Relaxed crystal structures

RbAlTe2 (I-42d), relaxed in r2SCAN:
{"group": "I-42d", "cell": {"a": 8.052, "c": 9.35}, "sites": [["Rb", "4a", 0, 0, 0], ["Al", "4b", 0, 0, 0.5], ["Te", "8d", 0.3477, 0.25, 0.125]]}
